Relaxed structures from a DFT study of the hcp Ru(0001) / about 7 Å of melt-quenched RuO2 / hcp Ru(0001) junction

They can include metastable forms and reference structures, such as a clean host or a free molecule. Learned potentials proposed many of the starting structures, and made any amorphous part.

The stack (O28Ru134, net moment 1.6 μB), relaxed in r2SCAN under constraints:
162
Lattice="9.3681 0 0 -4.6841 8.1131 0 0 0 39" pbc="T T F"
Ru 3.123 0 6.5
Ru 7.807 0 6.5
Ru 0.781 1.352 6.5
Ru 5.465 1.352 6.5
Ru -1.561 2.704 6.5
Ru 3.123 2.704 6.5
Ru 0.781 4.057 6.5
Ru 5.465 4.057 6.5
Ru -1.561 5.409 6.5
Ru 3.123 5.409 6.5
Ru -3.903 6.761 6.5
Ru 0.781 6.761 6.5
Ru 0 0 8.631
Ru 4.684 0 8.631
Ru 2.342 1.352 8.631
Ru 7.026 1.352 8.631
Ru 0 2.704 8.631
Ru 4.684 2.704 8.631
Ru -2.342 4.057 8.631
Ru 2.342 4.057 8.631
Ru 0 5.409 8.631
Ru 4.684 5.409 8.631
Ru -2.342 6.761 8.631
Ru 2.342 6.761 8.631
Ru 3.116 2.714 10.729
Ru 7.804 2.703 10.747
Ru 5.459 4.065 10.738
Ru -1.557 5.406 10.729
Ru 5.456 6.754 10.734
Ru 0.765 1.354 10.755
Ru 5.458 1.351 10.751
Ru 0.793 4.057 10.75
Ru 3.118 5.407 10.767
Ru 0.783 6.745 10.784
Ru -1.561 8.099 10.78
Ru 3.104 8.1 10.769
Ru 2.344 1.36 12.84
Ru 7.011 4.037 12.844
Ru 0.002 0.002 12.88
Ru 7.033 1.351 12.913
Ru -0.015 2.714 12.902
Ru 4.687 2.723 12.868
Ru 2.331 4.08 12.943
Ru 0.015 5.396 12.923
Ru 4.671 5.418 12.926
Ru -2.339 6.755 12.89
Ru 0.017 8.098 12.928
Ru 2.34 6.725 12.961
Ru 0.729 1.309 14.933
Ru 3.162 2.642 14.885
Ru 7.798 0.074 15.016
Ru 5.44 1.407 15.031
Ru 7.847 2.623 15.01
Ru 5.464 4.018 14.965
Ru -1.517 5.422 14.951
Ru -3.863 6.887 14.978
Ru 3.083 0.018 15.096
Ru 0.845 4.025 15.11
Ru 0.741 6.683 15.115
Ru 3.086 5.343 15.163
O 7.033 4.01 16.2
O 4.857 5.515 16.228
O 6.241 0.102 16.344
O 3.865 1.505 16.43
O -1.025 6.637 16.445
O 1.567 0.27 16.579
O 0.673 3.023 16.888
Ru -0.523 1.385 17.232
O 2.764 4.988 17.196
Ru 0.926 4.762 17.697
O 3.588 7.682 17.807
Ru 6.926 3.118 17.969
Ru 3.065 0.764 18.118
Ru 4.384 5.759 18.158
Ru 6.544 0.398 18.292
O 0.884 6.696 18.288
Ru -1.133 6.6 18.476
O 5.222 3.972 18.599
O -0.967 4.337 18.605
O -3.168 6.54 18.855
O -0.048 1.678 19.123
O 4.677 1.275 19.163
Ru 1.386 0.576 19.767
O 3.376 5.826 19.819
O 6.934 2.563 19.866
O 1.107 4.095 20.067
Ru 1.452 6.106 20.142
Ru -0.623 3.153 20.289
O -0.444 6.697 20.349
O 1.825 8.052 20.271
Ru 5.143 2.897 20.535
Ru 5.07 6.398 20.502
Ru 4.75 0.511 21.076
Ru 1.76 2.601 21.111
O 2.805 0.877 21.273
O 3.437 3.44 21.303
O 5.641 4.508 21.423
O -2.793 6.765 21.731
O -0.746 1.859 21.946
O -0.874 4.411 22.053
O 1.577 5.875 22.074
O 3.974 7.076 22.144
Ru 5.458 1.744 23.194
Ru -1.659 5.871 23.233
Ru 3.111 0.405 23.299
Ru 7.8 0.472 23.292
Ru 0.783 1.779 23.338
Ru -1.621 3.056 23.348
Ru 3.159 3.152 23.295
Ru 0.782 4.465 23.3
Ru 0.741 7.274 23.302
Ru 5.453 4.428 23.388
Ru 3.103 5.788 23.401
Ru -3.813 7.158 23.396
Ru 1.532 0.417 25.435
Ru 6.236 0.407 25.385
Ru 3.893 1.754 25.369
Ru 1.531 3.115 25.409
Ru -0.803 4.456 25.42
Ru 3.876 4.456 25.436
Ru -3.125 5.807 25.442
Ru -0.796 7.146 25.383
Ru -0.835 1.747 25.476
Ru 6.224 3.109 25.451
Ru 1.531 5.796 25.483
Ru 3.859 7.176 25.452
Ru 3.107 0.401 27.544
Ru 7.785 0.408 27.59
Ru 5.437 1.748 27.551
Ru 0.765 1.765 27.586
Ru -1.583 3.111 27.574
Ru 3.1 3.101 27.572
Ru 0.754 4.461 27.586
Ru 5.438 4.455 27.593
Ru -1.586 5.812 27.574
Ru 3.1 5.814 27.58
Ru -3.925 7.158 27.573
Ru 0.753 7.176 27.582
Ru 1.536 0.403 29.699
Ru 6.22 0.403 29.699
Ru -0.806 1.755 29.699
Ru 3.878 1.755 29.699
Ru 1.536 3.107 29.699
Ru 6.22 3.107 29.699
Ru -0.806 4.46 29.699
Ru 3.878 4.46 29.699
Ru -3.148 5.812 29.699
Ru 1.536 5.812 29.699
Ru -0.806 7.164 29.699
Ru 3.878 7.164 29.699
Ru 3.097 0.403 31.83
Ru 7.781 0.403 31.83
Ru 0.755 1.755 31.83
Ru 5.439 1.755 31.83
Ru -1.587 3.107 31.83
Ru 3.097 3.107 31.83
Ru 0.755 4.46 31.83
Ru 5.439 4.46 31.83
Ru -1.587 5.812 31.83
Ru 3.097 5.812 31.83
Ru -3.929 7.164 31.83
Ru 0.755 7.164 31.83

One of the parted halves (O6Ru60), relaxed in r2SCAN with the first 24 atoms held:
66
Lattice="9.3681 0 0 -4.6841 8.1131 0 0 0 39" pbc="T T F"
Ru 3.123 0 6.5
Ru 7.807 0 6.5
Ru 0.781 1.352 6.5
Ru 5.465 1.352 6.5
Ru -1.561 2.704 6.5
Ru 3.123 2.704 6.5
Ru 0.781 4.057 6.5
Ru 5.465 4.057 6.5
Ru -1.561 5.409 6.5
Ru 3.123 5.409 6.5
Ru -3.903 6.761 6.5
Ru 0.781 6.761 6.5
Ru 0 0 8.631
Ru 4.684 0 8.631
Ru 2.342 1.352 8.631
Ru 7.026 1.352 8.631
Ru 0 2.704 8.631
Ru 4.684 2.704 8.631
Ru -2.342 4.057 8.631
Ru 2.342 4.057 8.631
Ru 0 5.409 8.631
Ru 4.684 5.409 8.631
Ru -2.342 6.761 8.631
Ru 2.342 6.761 8.631
Ru 7.803 0.006 10.74
Ru -1.567 2.714 10.742
Ru 3.122 2.707 10.74
Ru 0.783 4.059 10.726
Ru 5.466 4.058 10.743
Ru -1.565 5.407 10.745
Ru 3.129 5.411 10.743
Ru 5.459 6.756 10.745
Ru 0.774 1.356 10.768
Ru 5.456 1.357 10.762
Ru 0.781 6.757 10.79
Ru -1.57 8.103 10.801
Ru 0.014 0.004 12.869
Ru 2.331 1.359 12.893
Ru 7.035 1.365 12.884
Ru -0.017 2.725 12.885
Ru 4.677 2.717 12.91
Ru 7.006 4.033 12.868
Ru 2.332 4.077 12.867
Ru -0.004 5.406 12.899
Ru 4.677 5.384 12.88
Ru -2.348 6.748 12.928
Ru 2.365 6.747 12.901
Ru 0.012 8.112 12.898
Ru 0.878 4.033 14.931
Ru 7.693 0.077 14.951
Ru 0.694 1.299 15.003
Ru -1.505 2.678 15.001
Ru 3.148 2.662 14.975
Ru 5.479 4.031 15.025
Ru 3.064 5.361 15.006
Ru -1.466 5.489 15.031
Ru -3.908 6.851 15.038
Ru 5.447 1.336 15.104
Ru 0.797 6.678 15.156
Ru -1.656 8.092 15.259
O -2.237 4.038 16.178
O 4.609 5.433 16.177
O 1.366 0.076 16.424
O 3.873 1.5 16.36
O -0.748 6.665 16.436
O 1.663 8.088 16.353

One of the parted halves (O22Ru74), relaxed in r2SCAN with the first 24 atoms held:
96
Lattice="9.3681 0 0 -4.6841 8.1131 0 0 0 39" pbc="T T F"
Ru 1.536 0.403 29.699
Ru 6.22 0.403 29.699
Ru -0.806 1.755 29.699
Ru 3.878 1.755 29.699
Ru 1.536 3.107 29.699
Ru 6.22 3.107 29.699
Ru -0.806 4.46 29.699
Ru 3.878 4.46 29.699
Ru -3.148 5.812 29.699
Ru 1.536 5.812 29.699
Ru -0.806 7.164 29.699
Ru 3.878 7.164 29.699
Ru 3.097 0.403 31.83
Ru 7.781 0.403 31.83
Ru 0.755 1.755 31.83
Ru 5.439 1.755 31.83
Ru -1.587 3.107 31.83
Ru 3.097 3.107 31.83
Ru 0.755 4.46 31.83
Ru 5.439 4.46 31.83
Ru -1.587 5.812 31.83
Ru 3.097 5.812 31.83
Ru -3.929 7.164 31.83
Ru 0.755 7.164 31.83
O 0.427 2.972 17.054
O 2.631 4.896 17.185
Ru -0.646 1.5 17.469
O 3.402 7.706 17.51
O 5.333 4.141 17.635
Ru 0.833 4.73 17.656
Ru 4.177 5.732 17.881
Ru 6.755 3.099 18.137
Ru 6.49 0.469 18.221
Ru 3.281 0.606 18.207
O 0.907 6.669 18.164
Ru -1.112 6.469 18.507
O -1.021 4.316 18.672
O -3.142 6.572 18.765
O 4.75 1.388 19.145
O -0.145 1.586 19.276
Ru 1.426 0.553 19.635
O 3.437 5.871 19.643
O 6.919 2.668 20.016
Ru 1.506 6.057 20.04
O 1.806 8.019 20.133
O 1.133 4.048 20.16
O -0.384 6.621 20.305
Ru -0.605 3.161 20.358
Ru 5.12 6.332 20.426
Ru 5.17 2.812 20.7
Ru 4.709 0.44 21.042
Ru 1.767 2.521 21.102
O 2.784 0.801 21.287
O 3.425 3.398 21.33
O 5.551 4.524 21.447
O -2.785 6.703 21.727
O -0.744 1.854 21.988
O 1.609 5.871 22.014
O -0.869 4.411 22.074
O 3.994 7.05 22.109
Ru 5.448 1.739 23.188
Ru -1.658 5.87 23.239
Ru 3.092 0.4 23.314
Ru 7.807 0.447 23.29
Ru 3.139 3.144 23.319
Ru 0.794 4.481 23.305
Ru 0.757 7.259 23.267
Ru 0.786 1.774 23.352
Ru -1.628 3.059 23.368
Ru 5.439 4.442 23.417
Ru 3.097 5.787 23.384
Ru -3.814 7.146 23.374
Ru 1.531 0.409 25.431
Ru 6.235 0.397 25.371
Ru 3.892 1.749 25.368
Ru 1.525 3.117 25.416
Ru -0.803 4.457 25.421
Ru 3.87 4.461 25.441
Ru -3.125 5.812 25.448
Ru -0.792 7.144 25.377
Ru 3.859 7.173 25.447
Ru -0.84 1.741 25.482
Ru 6.221 3.102 25.452
Ru 1.531 5.798 25.477
Ru 3.107 0.401 27.544
Ru 7.784 0.406 27.593
Ru 5.436 1.745 27.552
Ru 0.764 1.764 27.584
Ru -1.585 3.109 27.575
Ru 3.1 3.098 27.572
Ru 0.754 4.464 27.588
Ru 5.438 4.455 27.596
Ru -1.585 5.814 27.572
Ru 3.097 5.816 27.579
Ru -3.928 7.157 27.573
Ru 0.753 7.177 27.58

One of the parted halves (O22Ru74, net moment 0.5 μB), relaxed in r2SCAN with the first 24 atoms held:
96
Lattice="9.3681 0 0 -4.6841 8.1131 0 0 0 39" pbc="T T F"
Ru 1.536 0.403 29.699
Ru 6.22 0.403 29.699
Ru -0.806 1.755 29.699
Ru 3.878 1.755 29.699
Ru 1.536 3.107 29.699
Ru 6.22 3.107 29.699
Ru -0.806 4.46 29.699
Ru 3.878 4.46 29.699
Ru -3.148 5.812 29.699
Ru 1.536 5.812 29.699
Ru -0.806 7.164 29.699
Ru 3.878 7.164 29.699
Ru 3.097 0.403 31.83
Ru 7.781 0.403 31.83
Ru 0.755 1.755 31.83
Ru 5.439 1.755 31.83
Ru -1.587 3.107 31.83
Ru 3.097 3.107 31.83
Ru 0.755 4.46 31.83
Ru 5.439 4.46 31.83
Ru -1.587 5.812 31.83
Ru 3.097 5.812 31.83
Ru -3.929 7.164 31.83
Ru 0.755 7.164 31.83
O 0.428 2.673 16.905
O 2.677 4.719 17.123
Ru -0.702 1.303 17.457
Ru 0.886 4.438 17.516
O 3.327 7.552 17.482
O 5.377 4.076 17.598
Ru 4.194 5.601 17.853
Ru 6.754 2.934 18.066
Ru 6.416 0.342 18.186
Ru 3.286 0.528 18.22
O 0.791 6.374 18.151
O -1.007 4.238 18.511
Ru -1.231 6.414 18.6
O -3.305 6.55 18.788
O 4.76 1.369 19.099
O -0.142 1.509 19.241
O 3.398 5.799 19.627
Ru 1.412 0.491 19.74
O 6.92 2.644 19.96
O 1.127 4.041 20.117
Ru 1.497 6.026 20.061
O 1.8 7.977 20.106
Ru -0.605 3.121 20.305
O -0.388 6.598 20.35
Ru 5.082 6.193 20.497
Ru 5.174 2.765 20.679
Ru 4.727 0.409 21.051
Ru 1.778 2.508 21.069
O 2.798 0.79 21.306
O 3.438 3.381 21.326
O 5.606 4.458 21.463
O -2.783 6.687 21.711
O -0.756 1.869 21.965
O 1.61 5.869 22.039
O -0.863 4.404 22.055
O 3.977 7.07 22.107
Ru 5.45 1.739 23.18
Ru -1.659 5.865 23.231
Ru 3.099 0.404 23.32
Ru 7.806 0.461 23.296
Ru 0.783 1.78 23.331
Ru 3.14 3.147 23.316
Ru 0.788 4.48 23.305
Ru 0.751 7.258 23.277
Ru -1.619 3.064 23.365
Ru 5.442 4.432 23.435
Ru 3.105 5.791 23.389
Ru -3.816 7.145 23.368
Ru 1.531 0.41 25.422
Ru 6.235 0.399 25.373
Ru 3.894 1.752 25.372
Ru 1.523 3.115 25.409
Ru -0.801 4.457 25.423
Ru 3.865 4.458 25.444
Ru -3.124 5.816 25.449
Ru -0.794 7.143 25.38
Ru 3.861 7.177 25.446
Ru -0.838 1.742 25.48
Ru 6.224 3.102 25.455
Ru 1.533 5.797 25.478
Ru 3.106 0.401 27.543
Ru 7.784 0.407 27.595
Ru 5.436 1.745 27.551
Ru 0.765 1.764 27.582
Ru -1.583 3.109 27.577
Ru 3.097 3.099 27.574
Ru 0.755 4.463 27.588
Ru 5.438 4.455 27.596
Ru -1.585 5.813 27.574
Ru 3.099 5.817 27.579
Ru -3.927 7.158 27.572
Ru 0.754 7.177 27.579

One of the parted halves (O3Ru60), relaxed in r2SCAN with the first 24 atoms held:
63
Lattice="9.3681 0 0 -4.6841 8.1131 0 0 0 39" pbc="T T F"
Ru 3.123 0 6.5
Ru 7.807 0 6.5
Ru 0.781 1.352 6.5
Ru 5.465 1.352 6.5
Ru -1.561 2.704 6.5
Ru 3.123 2.704 6.5
Ru 0.781 4.057 6.5
Ru 5.465 4.057 6.5
Ru -1.561 5.409 6.5
Ru 3.123 5.409 6.5
Ru -3.903 6.761 6.5
Ru 0.781 6.761 6.5
Ru 0 0 8.631
Ru 4.684 0 8.631
Ru 2.342 1.352 8.631
Ru 7.026 1.352 8.631
Ru 0 2.704 8.631
Ru 4.684 2.704 8.631
Ru -2.342 4.057 8.631
Ru 2.342 4.057 8.631
Ru 0 5.409 8.631
Ru 4.684 5.409 8.631
Ru -2.342 6.761 8.631
Ru 2.342 6.761 8.631
Ru 5.46 1.354 10.745
Ru 0.781 4.059 10.735
Ru 3.12 5.406 10.748
Ru 5.456 6.759 10.735
Ru 7.801 0.011 10.771
Ru 0.779 1.356 10.765
Ru -1.561 2.708 10.753
Ru 3.121 2.705 10.761
Ru 5.46 4.055 10.761
Ru -1.57 5.409 10.765
Ru 0.768 6.768 10.771
Ru -1.571 8.112 10.754
Ru 0.002 0.016 12.911
Ru 4.673 0.002 12.926
Ru 2.341 1.366 12.882
Ru 7.029 1.362 12.925
Ru -0.002 2.696 12.924
Ru 4.676 2.716 12.896
Ru 2.357 4.047 12.919
Ru 7.012 4.062 12.882
Ru -0.017 5.413 12.91
Ru 4.686 5.392 12.917
Ru -2.334 6.76 12.923
Ru 2.338 6.766 12.899
Ru 0.824 4.087 14.932
Ru 5.415 6.737 14.933
Ru 7.806 0.025 14.961
Ru 0.67 1.345 15.017
Ru 5.513 1.266 15.02
Ru -1.479 2.645 15.016
Ru 3.107 5.433 14.951
Ru -1.506 5.494 15.017
Ru 0.751 6.768 14.962
Ru -1.552 8.007 15.017
Ru 3.115 2.748 15.062
Ru 5.422 4.079 15.06
O 2.267 1.268 16.164
O 4.737 2.6 16.232
O -2.242 4.078 16.164

One of the parted halves (O25Ru74), relaxed in r2SCAN with the first 24 atoms held:
99
Lattice="9.3681 0 0 -4.6841 8.1131 0 0 0 39" pbc="T T F"
Ru 1.46 0.541 29.819
Ru 6.145 0.541 29.819
Ru -0.882 1.893 29.819
Ru 3.803 1.893 29.819
Ru 1.46 3.245 29.819
Ru 6.145 3.245 29.819
Ru -0.882 4.597 29.819
Ru 3.802 4.597 29.819
Ru -3.224 5.95 29.819
Ru 1.46 5.95 29.819
Ru -0.882 7.302 29.819
Ru 3.802 7.302 29.819
Ru 3.022 0.541 31.95
Ru 7.706 0.541 31.95
Ru 0.68 1.893 31.95
Ru 5.364 1.893 31.95
Ru -1.662 3.245 31.95
Ru 3.022 3.245 31.95
Ru 0.68 4.597 31.95
Ru 5.364 4.597 31.95
Ru -1.662 5.95 31.95
Ru 3.022 5.95 31.95
Ru -4.004 7.302 31.95
Ru 0.68 7.302 31.95
O -0.283 1.194 16.89
O 0.775 3.483 16.956
O 0.039 6.666 17.111
Ru 6.002 0.156 17.185
O 6.486 2.111 17.308
O 2.586 5.328 17.268
Ru -1.072 2.786 17.481
O 5.134 4.497 17.64
O -3.574 7.073 17.609
Ru 2.321 2.429 17.825
Ru 4.599 2.781 18.036
Ru 4.127 6.024 18.002
Ru 0.867 5.166 18.075
Ru -1.578 7.63 18.065
O 4.541 0.74 18.186
O 2.825 7.733 18.282
O -0.926 4.457 18.463
Ru 0.058 0.299 18.578
O 1.955 0.886 19.079
O -0.66 2.022 19.179
O 1.741 3.65 19.158
O -1.912 6.492 19.626
O 0.815 6.495 19.602
O 3.397 5.748 19.838
O 4.417 3.167 19.95
Ru 2.382 7.453 20.228
Ru -0.521 5.194 20.319
O 8.865 0.051 20.525
O 6.138 1.126 20.459
Ru 2.759 4.075 20.68
Ru -1.804 8.026 20.81
Ru 7.915 1.771 21.077
Ru 4.414 1.735 21.231
O -1.596 3.68 21.302
O 0.98 4.511 21.436
O -0.775 6.534 21.808
O 1.511 0.454 22.139
O 2.193 7.212 22.123
O 3.823 4.687 22.29
Ru -1.693 3.269 23.287
Ru 7.63 0.505 23.445
Ru 0.661 1.903 23.407
Ru 3.015 3.208 23.379
Ru 0.614 7.276 23.4
Ru 3.063 0.579 23.451
Ru 5.374 1.876 23.453
Ru 0.693 4.541 23.455
Ru 5.448 4.624 23.479
Ru -1.663 5.914 23.527
Ru 3.019 6.04 23.542
Ru -3.983 7.288 23.504
Ru -0.877 1.905 25.522
Ru 3.821 1.901 25.514
Ru 1.463 3.215 25.495
Ru 6.166 3.253 25.531
Ru -0.879 4.579 25.536
Ru 1.439 5.945 25.549
Ru 6.151 0.527 25.57
Ru 1.445 0.563 25.582
Ru 3.831 4.579 25.596
Ru -3.231 5.931 25.566
Ru -0.906 7.31 25.564
Ru 3.819 7.316 25.577
Ru 3.027 0.553 27.688
Ru 7.706 0.554 27.694
Ru 0.683 1.906 27.696
Ru 5.365 1.898 27.7
Ru -1.656 3.243 27.669
Ru 3.016 3.244 27.698
Ru 0.686 4.584 27.696
Ru 5.373 4.596 27.702
Ru -1.657 5.938 27.699
Ru 3.024 5.951 27.68
Ru -3.991 7.31 27.726
Ru 0.675 7.301 27.675

One of the parted halves (O25Ru74, net moment 0.9 μB), relaxed in r2SCAN with the first 24 atoms held:
99
Lattice="9.3681 0 0 -4.6841 8.1131 0 0 0 39" pbc="T T F"
Ru 1.46 0.541 29.819
Ru 6.145 0.541 29.819
Ru -0.882 1.893 29.819
Ru 3.803 1.893 29.819
Ru 1.46 3.245 29.819
Ru 6.145 3.245 29.819
Ru -0.882 4.597 29.819
Ru 3.802 4.597 29.819
Ru -3.224 5.95 29.819
Ru 1.46 5.95 29.819
Ru -0.882 7.302 29.819
Ru 3.802 7.302 29.819
Ru 3.022 0.541 31.95
Ru 7.706 0.541 31.95
Ru 0.68 1.893 31.95
Ru 5.364 1.893 31.95
Ru -1.662 3.245 31.95
Ru 3.022 3.245 31.95
Ru 0.68 4.597 31.95
Ru 5.364 4.597 31.95
Ru -1.662 5.95 31.95
Ru 3.022 5.95 31.95
Ru -4.004 7.302 31.95
Ru 0.68 7.302 31.95
O -0.354 1.146 16.865
O 0.795 3.477 16.922
O 0.1 6.681 17.086
Ru 6.032 0.186 17.151
O 2.631 5.337 17.225
O 6.5 2.135 17.296
Ru -1.014 2.797 17.451
O 5.169 4.517 17.628
O -3.561 7.081 17.648
Ru 2.374 2.445 17.828
Ru 4.628 2.807 18.03
Ru 0.893 5.177 18.033
Ru 4.145 6.034 18.008
O 4.552 0.763 18.146
Ru -1.551 7.639 18.118
O 2.822 7.745 18.282
O -0.896 4.487 18.473
Ru 0.067 0.311 18.586
O 1.972 0.898 19.084
O 1.746 3.663 19.148
O -0.657 2.047 19.16
O 0.803 6.47 19.585
O -1.938 6.468 19.66
O 3.386 5.769 19.826
O 4.451 3.222 19.937
Ru 2.367 7.461 20.216
Ru -0.551 5.212 20.356
O 8.853 0.072 20.507
O 6.112 1.141 20.457
Ru 2.768 4.06 20.693
Ru -1.792 8.071 20.789
Ru 7.887 1.779 21.065
Ru 4.391 1.796 21.232
O -1.605 3.689 21.314
O 0.969 4.519 21.446
O -0.767 6.582 21.823
O 1.508 0.453 22.15
O 2.186 7.214 22.114
O 3.826 4.693 22.29
Ru -1.69 3.266 23.292
Ru 7.626 0.509 23.437
Ru 3.064 0.575 23.448
Ru 0.664 1.904 23.41
Ru 3.015 3.209 23.378
Ru 0.62 7.275 23.402
Ru 5.373 1.88 23.458
Ru 0.696 4.543 23.457
Ru 5.45 4.626 23.482
Ru -1.663 5.92 23.527
Ru 3.015 6.044 23.538
Ru -3.986 7.284 23.504
Ru -0.877 1.905 25.522
Ru 3.821 1.899 25.513
Ru 1.464 3.216 25.495
Ru 6.167 3.254 25.532
Ru -0.879 4.58 25.536
Ru 1.439 5.945 25.549
Ru 6.153 0.528 25.572
Ru 1.446 0.563 25.579
Ru 3.83 4.58 25.594
Ru -3.23 5.933 25.567
Ru -0.907 7.312 25.565
Ru 3.818 7.317 25.575
Ru 3.026 0.553 27.689
Ru 7.707 0.554 27.694
Ru 0.683 1.906 27.696
Ru 5.364 1.898 27.7
Ru -1.656 3.243 27.668
Ru 3.017 3.244 27.697
Ru 0.685 4.584 27.696
Ru 5.373 4.597 27.702
Ru -1.657 5.939 27.7
Ru 3.023 5.951 27.679
Ru -3.992 7.311 27.726
Ru 0.674 7.302 27.674

One of the parted halves (O3Ru60), relaxed in r2SCAN with the first 24 atoms held:
63
Lattice="9.3681 0 0 -4.6841 8.1131 0 0 0 39" pbc="T T F"
Ru 3.123 0 6.5
Ru 7.807 0 6.5
Ru 0.781 1.352 6.5
Ru 5.465 1.352 6.5
Ru -1.561 2.704 6.5
Ru 3.123 2.704 6.5
Ru 0.781 4.057 6.5
Ru 5.465 4.057 6.5
Ru -1.561 5.409 6.5
Ru 3.123 5.409 6.5
Ru -3.903 6.761 6.5
Ru 0.781 6.761 6.5
Ru 0 0 8.631
Ru 4.684 0 8.631
Ru 2.342 1.352 8.631
Ru 7.026 1.352 8.631
Ru 0 2.704 8.631
Ru 4.684 2.704 8.631
Ru -2.342 4.057 8.631
Ru 2.342 4.057 8.631
Ru 0 5.409 8.631
Ru 4.684 5.409 8.631
Ru -2.342 6.761 8.631
Ru 2.342 6.761 8.631
Ru 3.12 2.704 10.75
Ru 7.8 2.709 10.742
Ru 3.118 5.409 10.745
Ru 7.801 0.006 10.75
Ru 0.779 1.351 10.781
Ru 5.457 1.359 10.756
Ru 0.791 4.06 10.757
Ru 5.462 4.058 10.754
Ru -1.567 5.404 10.752
Ru 0.781 6.766 10.765
Ru 5.455 6.757 10.772
Ru -1.564 8.108 10.763
Ru 4.696 0.007 12.904
Ru 2.337 1.356 12.906
Ru 7.017 1.357 12.911
Ru -0.008 2.717 12.873
Ru 4.691 2.707 12.89
Ru 2.347 4.054 12.938
Ru 7.002 4.052 12.927
Ru 0.008 5.408 12.895
Ru 4.677 5.391 12.883
Ru -2.346 6.751 12.906
Ru 2.341 6.755 12.913
Ru 4.681 8.11 12.916
Ru -1.51 2.696 14.941
Ru -1.496 5.355 14.948
Ru 7.715 0.052 14.952
Ru 0.8 1.324 15.038
Ru 5.504 1.289 15.014
Ru 3.046 2.686 15.013
Ru 0.789 4.049 14.952
Ru 5.503 4.08 15.049
Ru 3.019 5.445 15.023
Ru 0.774 6.765 14.954
Ru -1.646 8.04 14.994
Ru -3.861 6.83 15.051
O 4.644 2.63 16.166
O 4.593 5.469 16.188
O 1.584 0.079 16.392

One of the parted halves (O25Ru74), relaxed in r2SCAN with the first 24 atoms held:
99
Lattice="9.3681 0 0 -4.6841 8.1131 0 0 0 39" pbc="T T F"
Ru 2.485 0.397 30.045
Ru 7.169 0.397 30.045
Ru 0.143 1.75 30.045
Ru 4.827 1.75 30.045
Ru 2.485 3.102 30.045
Ru 7.169 3.102 30.045
Ru 0.143 4.454 30.045
Ru 4.827 4.454 30.045
Ru -2.199 5.806 30.045
Ru 2.485 5.806 30.045
Ru 0.143 7.158 30.045
Ru 4.827 7.158 30.045
Ru 4.047 0.397 32.176
Ru 8.731 0.397 32.176
Ru 1.705 1.75 32.176
Ru 6.389 1.75 32.176
Ru -0.637 3.102 32.176
Ru 4.047 3.102 32.176
Ru 1.705 4.454 32.176
Ru 6.389 4.454 32.176
Ru -0.637 5.806 32.176
Ru 4.047 5.806 32.176
Ru -2.98 7.158 32.176
Ru 1.705 7.158 32.176
O 1.161 6.857 17.025
O 7.201 2.346 17.124
O 8.679 0.172 17.164
O 0.697 3.662 17.222
O -1.531 5.237 17.275
O 3.221 5.261 17.353
Ru 6.799 0.408 17.516
Ru -0.289 2.198 17.748
Ru -0.642 6.725 17.812
Ru 1.438 5.163 17.993
Ru 4.28 6.534 18.097
O 4.408 0.507 18.42
Ru -2.195 3.849 18.469
O -2.282 7.253 18.808
O 1.076 1.649 18.891
O 5.431 5.183 18.889
O 6.63 0.119 19.325
Ru 2.736 1.067 19.256
O -1.057 4.747 19.66
O 4.257 7.365 19.683
O 1.715 4.765 19.771
O 6.662 2.631 19.859
O 3.417 2.688 19.911
Ru 0.388 7.713 20.098
Ru -2.571 5.795 20.186
Ru 2.829 3.773 21.341
O -1.048 6.635 21.294
Ru 0.709 5.146 21.481
Ru 3.761 7.232 21.479
Ru 7.322 2.788 21.57
O 6.516 4.541 21.643
O 3.898 5.302 21.63
O 1.698 6.988 21.561
O -3.476 7.187 21.58
Ru 2.711 0.359 21.679
O 8.269 1.028 21.744
O 1.79 2.071 21.777
O -0.303 3.481 21.823
O 4.731 1.721 22.422
Ru 8.642 0.549 23.647
Ru 6.405 4.493 23.623
Ru 4.047 5.735 23.624
Ru -0.652 5.935 23.618
Ru -3.026 7.113 23.647
Ru 6.334 1.734 23.703
Ru 1.661 1.788 23.706
Ru 3.979 3.153 23.66
Ru 1.719 4.465 23.698
Ru 1.702 7.159 23.66
Ru 4.093 0.381 23.776
Ru -0.553 3.138 23.754
Ru 4.837 4.439 25.749
Ru -2.214 5.805 25.737
Ru 2.505 5.807 25.731
Ru 2.492 0.377 25.787
Ru 7.175 0.402 25.75
Ru 0.151 1.747 25.8
Ru 4.823 1.759 25.842
Ru 2.495 3.091 25.79
Ru 7.158 3.104 25.771
Ru 0.124 4.485 25.793
Ru 0.156 7.135 25.769
Ru 4.829 7.169 25.754
Ru 4.048 0.389 27.926
Ru 8.727 0.392 27.918
Ru 1.706 1.746 27.943
Ru 6.396 1.75 27.916
Ru -0.638 3.1 27.92
Ru 4.05 3.12 27.934
Ru 1.707 4.458 27.9
Ru 6.396 4.46 27.934
Ru -0.642 5.815 27.917
Ru 4.053 5.809 27.891
Ru -2.983 7.151 27.906
Ru 1.713 7.158 27.916
